Relaxed crystal structures

Rb2AgTbCl6 (Fm-3m), relaxed in r2SCAN+rVV10:
{"group": "Fm-3m", "cell": {"a": 10.574}, "sites": [["Rb", "8c", 0.25, 0.25, 0.25], ["Ag", "4a", 0, 0, 0], ["Tb", "4b", 0.5, 0.5, 0.5], ["Cl", "24e", 0.2525, 0, 0]]}

Rb2AgTbCl6 (P21/c), no spin, relaxed in r2SCAN+rVV10:
{"group": "P2_1/n", "cell": {"a": 7.29, "b": 7.505, "c": 10.501, "beta": 90.62}, "sites": [["Tb", "2a", 0, 0, 0], ["Ag", "2d", 0, 0, 0.5], ["Rb", "4e", 0.5167, 0.943, 0.2494], ["Cl", "4e", 0.0685, 0.0067, 0.2468], ["Cl", "4e", 0.7062, 0.1987, 0.0356], ["Cl", "4e", 0.1971, 0.2914, 0.9675]]}

Rb2AgTbCl6 (R-3), no spin, relaxed in r2SCAN+rVV10:
{"group": "R-3", "cell": {"a": 7.533, "c": 17.658}, "sites": [["Tb", "3a", 0, 0, 0], ["Ag", "3b", 0, 0, 0.5], ["Rb", "6c", 0, 0, 0.2526], ["Cl", "18f", 0.2257, 0.3249, 0.0841]]}

Rb13LiAg7Tb7Cl42 (R3), relaxed in r2SCAN+rVV10:
{"group": "R3", "cell": {"a": 19.658, "c": 17.858}, "sites": [["Li", "3a", 0, 0, 0.2306], ["Rb", "3a", 0, 0, 0.7475], ["Rb", "9b", 0.2934, 0.8537, 0.2586], ["Rb", "9b", 0.7081, 0.1441, 0.2526], ["Rb", "9b", 0.2739, 0.8472, 0.7436], ["Rb", "9b", 0.7095, 0.1385, 0.7518], ["Tb", "3a", 0, 0, -0.0029], ["Tb", "9b", 0.2841, 0.8511, -0.0042], ["Tb", "9b", 0.709, 0.1387, 0.0015], ["Ag", "3a", 0, 0, 0.4887], ["Ag", "9b", 0.2884, 0.8687, 0.4994], ["Ag", "9b", 0.7267, 0.1588, 0.5063], ["Cl", "9b", 0.108, 0.1107, 0.0808], ["Cl", "9b", 0.4058, 0.9683, 0.0628], ["Cl", "9b", 0.6892, 0.8168, 0.0762], ["Cl", "9b", 0.9704, 0.6887, 0.0782], ["Cl", "9b", 0.2441, 0.5242, 0.1005], ["Cl", "9b", 0.5354, 0.3963, 0.0904], ["Cl", "9b", 0.8187, 0.2495, 0.0854], ["Cl", "9b", 0.8903, 0.886, 0.9162], ["Cl", "9b", 0.163, 0.7427, 0.9218], ["Cl", "9b", 0.4327, 0.6265, 0.9207], ["Cl", "9b", 0.7512, 0.4559, 0.923], ["Cl", "9b", 0.0421, 0.3431, 0.8959], ["Cl", "9b", 0.3278, 0.1768, 0.914], ["Cl", "9b", 0.5975, 0.0321, 0.9154]]}

Rb15LiAg8Tb8Cl48 (R3m), no spin, relaxed in r2SCAN+rVV10:
{"group": "R3m", "cell": {"a": 14.99, "c": 36.448}, "sites": [["Li", "3a", 0, 0, 0.17], ["Rb", "3a", 0, 0, 0.3794], ["Rb", "3a", 0, 0, 0.6254], ["Rb", "3a", 0, 0, 0.878], ["Rb", "9b", 0.4996, 0.5004, 0.125], ["Rb", "9b", 0.5025, 0.4975, 0.3737], ["Rb", "9b", 0.4979, 0.5021, 0.6266], ["Rb", "9b", 0.5049, 0.4951, 0.8751], ["Tb", "3a", 0, 0, 0], ["Tb", "3a", 0, 0, 0.4999], ["Tb", "9b", 0.5004, 0.4996, 0.0004], ["Tb", "9b", 0.4996, 0.5004, 0.4991], ["Ag", "3a", 0, 0, 0.2566], ["Ag", "3a", 0, 0, 0.7498], ["Ag", "9b", 0.5009, 0.4991, 0.2492], ["Ag", "9b", 0.4975, 0.5025, 0.7507], ["Cl", "9b", 0.0854, 0.9146, 0.0376], ["Cl", "9b", 0.5776, 0.4224, 0.0473], ["Cl", "18c", 0.5747, 0.6692, 0.0385], ["Cl", "9b", 0.0824, 0.9176, 0.5415], ["Cl", "9b", 0.5889, 0.4111, 0.5345], ["Cl", "18c", 0.5916, 0.6553, 0.5454], ["Cl", "9b", 0.9187, 0.0813, 0.9567], ["Cl", "9b", 0.4253, 0.5747, 0.9511], ["Cl", "18c", 0.4231, 0.3297, 0.962], ["Cl", "9b", 0.9174, 0.0826, 0.4588], ["Cl", "9b", 0.4113, 0.5887, 0.4666], ["Cl", "18c", 0.4047, 0.3424, 0.455]]}

Rb15Ag8Tb8CuCl48 (R3m), relaxed in r2SCAN+rVV10:
{"group": "R3m", "cell": {"a": 15.005, "c": 36.497}, "sites": [["Cu", "3a", 0, 0, 0.1994], ["Rb", "3a", 0, 0, 0.3835], ["Rb", "3a", 0, 0, 0.624], ["Rb", "3a", 0, 0, 0.8772], ["Rb", "9b", 0.5015, 0.4985, 0.1272], ["Rb", "9b", 0.5039, 0.4961, 0.3737], ["Rb", "9b", 0.4963, 0.5037, 0.6252], ["Rb", "9b", 0.5042, 0.4958, 0.8724], ["Tb", "3a", 0, 0, 0.0001], ["Tb", "3a", 0, 0, 0.5002], ["Tb", "9b", 0.501, 0.499, 0.0009], ["Tb", "9b", 0.499, 0.501, 0.4984], ["Ag", "3a", 0, 0, 0.2735], ["Ag", "3a", 0, 0, 0.7489], ["Ag", "9b", 0.5005, 0.4995, 0.2498], ["Ag", "9b", 0.4974, 0.5026, 0.7503], ["Cl", "9b", 0.086, 0.914, 0.0369], ["Cl", "9b", 0.5769, 0.4231, 0.0482], ["Cl", "18c", 0.5731, 0.6699, 0.0379], ["Cl", "9b", 0.0822, 0.9178, 0.5418], ["Cl", "9b", 0.5827, 0.4173, 0.5402], ["Cl", "18c", 0.5886, 0.6591, 0.5437], ["Cl", "9b", 0.919, 0.081, 0.9566], ["Cl", "9b", 0.4287, 0.5713, 0.9492], ["Cl", "18c", 0.4229, 0.329, 0.9626], ["Cl", "9b", 0.9174, 0.0826, 0.4591], ["Cl", "9b", 0.4115, 0.5885, 0.4652], ["Cl", "18c", 0.4041, 0.3409, 0.4555]]}

Rb15Ag8Tb8CuCl48 (R3m), relaxed in r2SCAN:
{"group": "R3m", "cell": {"a": 15.076, "c": 36.98}, "sites": [["Cu", "3a", 0, 0, 0.075], ["Rb", "3a", 0, 0, 0.3756], ["Rb", "3a", 0, 0, 0.6238], ["Rb", "3a", 0, 0, 0.8684], ["Rb", "9b", 0.5008, 0.4992, 0.1279], ["Rb", "9b", 0.4946, 0.5054, 0.3782], ["Rb", "9b", 0.506, 0.494, 0.6231], ["Rb", "9b", 0.4983, 0.5017, 0.8743], ["Tb", "3a", 0, 0, -0.0013], ["Tb", "3a", 0, 0, 0.5001], ["Tb", "9b", 0.4997, 0.5003, 0.0001], ["Tb", "9b", 0.4997, 0.5003, 0.501], ["Ag", "3a", 0, 0, 0.2481], ["Ag", "3a", 0, 0, 0.75], ["Ag", "9b", 0.4997, 0.5003, 0.2505], ["Ag", "9b", 0.501, 0.499, 0.7522], ["Cl", "9b", 0.0788, 0.9212, 0.0483], ["Cl", "9b", 0.5822, 0.4178, 0.041], ["Cl", "18c", 0.5866, 0.6668, 0.0403], ["Cl", "9b", 0.0827, 0.9173, 0.5405], ["Cl", "9b", 0.5782, 0.4218, 0.5451], ["Cl", "18c", 0.5753, 0.6646, 0.5427], ["Cl", "9b", 0.9145, 0.0855, 0.9647], ["Cl", "9b", 0.4163, 0.5837, 0.9604], ["Cl", "18c", 0.4195, 0.3378, 0.958], ["Cl", "9b", 0.919, 0.081, 0.4582], ["Cl", "9b", 0.417, 0.583, 0.4596], ["Cl", "18c", 0.4066, 0.3354, 0.4609]]}

Rb15Ag8Tb8CuCl48 (R3), relaxed in PBEsol:
{"group": "R3", "cell": {"a": 14.826, "c": 36.111}, "sites": [["Cu", "3a", 0, 0, 0.0717], ["Rb", "3a", 0, 0, 0.3811], ["Rb", "3a", 0, 0, 0.6195], ["Rb", "3a", 0, 0, 0.8737], ["Rb", "9b", 0.5092, 0.4924, 0.1252], ["Rb", "9b", 0.4877, 0.5049, 0.3761], ["Rb", "9b", 0.5122, 0.4927, 0.6251], ["Rb", "9b", 0.4848, 0.503, 0.8735], ["Tb", "3a", 0, 0, 0.9955], ["Tb", "3a", 0, 0, 0.5011], ["Tb", "9b", 0.5002, 0.5011, 0.0004], ["Tb", "9b", 0.5029, 0.5005, 0.5001], ["Ag", "3a", 0, 0, 0.248], ["Ag", "3a", 0, 0, 0.7503], ["Ag", "9b", 0.4996, 0.5027, 0.2489], ["Ag", "9b", 0.4983, 0.4963, 0.7528], ["Cl", "9b", 0.1188, 0.9646, 0.0461], ["Cl", "9b", 0.8741, 0.0385, 0.9589], ["Cl", "9b", 0.1246, 0.966, 0.5435], ["Cl", "9b", 0.8765, 0.0354, 0.4586], ["Cl", "9b", 0.5848, 0.4207, 0.0424], ["Cl", "9b", 0.5534, 0.6533, 0.0484], ["Cl", "9b", 0.3208, 0.3865, 0.0345], ["Cl", "9b", 0.4128, 0.5799, 0.9596], ["Cl", "9b", 0.4489, 0.3505, 0.952], ["Cl", "9b", 0.6809, 0.6154, 0.9674], ["Cl", "9b", 0.5847, 0.4281, 0.5463], ["Cl", "9b", 0.547, 0.6516, 0.5484], ["Cl", "9b", 0.3211, 0.388, 0.5334], ["Cl", "9b", 0.4144, 0.5786, 0.4585], ["Cl", "9b", 0.4543, 0.3506, 0.4525], ["Cl", "9b", 0.6811, 0.6211, 0.4673]]}

Rb15Ag8Tb8CuCl48 (Fmm2), relaxed in PBEsol:
{"group": "Fmm2", "cell": {"a": 14.888, "b": 29.677, "c": 21.116}, "sites": [["Cu", "4a", 0, 0, 0.1051], ["Rb", "4a", 0, 0, 0.2647], ["Rb", "4a", 0, 0, 0.4816], ["Rb", "4a", 0, 0, 0.7744], ["Rb", "8c", 0, 0.2545, -0.0028], ["Rb", "8c", 0, 0.2532, 0.2481], ["Rb", "16e", 0.2495, 0.1239, 0.0012], ["Rb", "16e", 0.2553, 0.1264, 0.2546], ["Tb", "8d", 0.2488, 0, 0.1232], ["Tb", "8b", 0.25, 0.25, 0.1249], ["Tb", "8c", 0, 0.1261, 0.8758], ["Tb", "8c", 0, 0.375, 0.8754], ["Ag", "8c", 0, 0.1295, 0.1242], ["Ag", "8c", 0, 0.3767, 0.1249], ["Ag", "8d", 0.2451, 0, 0.8769], ["Ag", "8b", 0.25, 0.25, 0.8753], ["Cl", "8d", 0.2772, 0, 0.0011], ["Cl", "8b", 0.25, 0.25, 0.0013], ["Cl", "8c", 0, 0.1409, 0.9972], ["Cl", "8c", 0, 0.3855, 0.9994], ["Cl", "8d", 0.2422, 0, 0.2468], ["Cl", "8b", 0.25, 0.25, 0.2485], ["Cl", "8c", 0, 0.1333, 0.252], ["Cl", "8c", 0, 0.382, 0.2512], ["Cl", "16e", 0.1112, 0.0571, 0.1133], ["Cl", "16e", 0.1446, 0.1793, 0.1277], ["Cl", "16e", 0.1136, 0.3053, 0.1233], ["Cl", "16e", 0.1445, 0.4307, 0.1301], ["Cl", "16e", 0.1295, 0.0666, 0.8778], ["Cl", "16e", 0.1218, 0.1891, 0.8625], ["Cl", "16e", 0.1261, 0.3147, 0.8864], ["Cl", "16e", 0.1227, 0.4377, 0.8664]]}

Rb15LiAg8Tb8Cl48 (Fmm2), relaxed in r2SCAN+rVV10:
{"group": "Fmm2", "cell": {"a": 14.932, "b": 29.851, "c": 21.157}, "sites": [["Li", "4a", 0, 0, 0.0855], ["Rb", "4a", 0, 0, 0.2702], ["Rb", "4a", 0, 0, 0.492], ["Rb", "4a", 0, 0, 0.754], ["Rb", "8c", 0, 0.2504, 0.9964], ["Rb", "8c", 0, 0.2496, 0.2487], ["Rb", "16e", 0.2485, 0.1258, -0.0013], ["Rb", "16e", 0.252, 0.1279, 0.2547], ["Tb", "8d", 0.2491, 0, 0.1263], ["Tb", "8b", 0.25, 0.25, 0.1242], ["Tb", "8c", 0, 0.1254, 0.874], ["Tb", "8c", 0, 0.3761, 0.8755], ["Ag", "8c", 0, 0.1261, 0.1249], ["Ag", "8c", 0, 0.3766, 0.1254], ["Ag", "8d", 0.243, 0, 0.8793], ["Ag", "8b", 0.25, 0.25, 0.8743], ["Cl", "8d", 0.279, 0, 0.0042], ["Cl", "8b", 0.25, 0.25, 0.0006], ["Cl", "8c", 0, 0.1322, 0.9969], ["Cl", "8c", 0, 0.3796, 0.9999], ["Cl", "8d", 0.2208, 0, 0.248], ["Cl", "8b", 0.25, 0.25, 0.2481], ["Cl", "8c", 0, 0.1184, 0.2513], ["Cl", "8c", 0, 0.3641, 0.2507], ["Cl", "16e", 0.1171, 0.0577, 0.1071], ["Cl", "16e", 0.1349, 0.1835, 0.1296], ["Cl", "16e", 0.1197, 0.3082, 0.119], ["Cl", "16e", 0.1339, 0.4356, 0.1415], ["Cl", "16e", 0.1263, 0.0649, 0.8628], ["Cl", "16e", 0.1253, 0.1873, 0.8756], ["Cl", "16e", 0.1221, 0.3134, 0.8744], ["Cl", "16e", 0.1257, 0.4369, 0.8772]]}

Rb15Ag8Tb8CuCl48 (Fmm2), relaxed in r2SCAN+rVV10:
{"group": "Fmm2", "cell": {"a": 14.912, "b": 29.875, "c": 21.151}, "sites": [["Cu", "4a", 0, 0, 0.1007], ["Rb", "4a", 0, 0, 0.2694], ["Rb", "4a", 0, 0, 0.4916], ["Rb", "4a", 0, 0, 0.7544], ["Rb", "8c", 0, 0.2506, 0.9957], ["Rb", "8c", 0, 0.2504, 0.2493], ["Rb", "16e", 0.2484, 0.1255, -0.0017], ["Rb", "16e", 0.2518, 0.128, 0.2549], ["Tb", "8d", 0.2476, 0, 0.1261], ["Tb", "8b", 0.25, 0.25, 0.124], ["Tb", "8c", 0, 0.1252, 0.8741], ["Tb", "8c", 0, 0.3762, 0.8756], ["Ag", "8c", 0, 0.1273, 0.1248], ["Ag", "8c", 0, 0.3768, 0.1253], ["Ag", "8d", 0.2428, 0, 0.8793], ["Ag", "8b", 0.25, 0.25, 0.8742], ["Cl", "8d", 0.2777, 0, 0.0042], ["Cl", "8b", 0.25, 0.25, 0.0004], ["Cl", "8c", 0, 0.1331, 0.9968], ["Cl", "8c", 0, 0.38, 1], ["Cl", "8d", 0.2214, 0, 0.248], ["Cl", "8b", 0.25, 0.25, 0.248], ["Cl", "8c", 0, 0.1189, 0.2513], ["Cl", "8c", 0, 0.3652, 0.2504], ["Cl", "16e", 0.1139, 0.0575, 0.1079], ["Cl", "16e", 0.1369, 0.1827, 0.1293], ["Cl", "16e", 0.1185, 0.3075, 0.1191], ["Cl", "16e", 0.136, 0.4352, 0.1404], ["Cl", "16e", 0.1268, 0.0651, 0.8628], ["Cl", "16e", 0.125, 0.1874, 0.8745], ["Cl", "16e", 0.1224, 0.3136, 0.875], ["Cl", "16e", 0.1257, 0.437, 0.877]]}
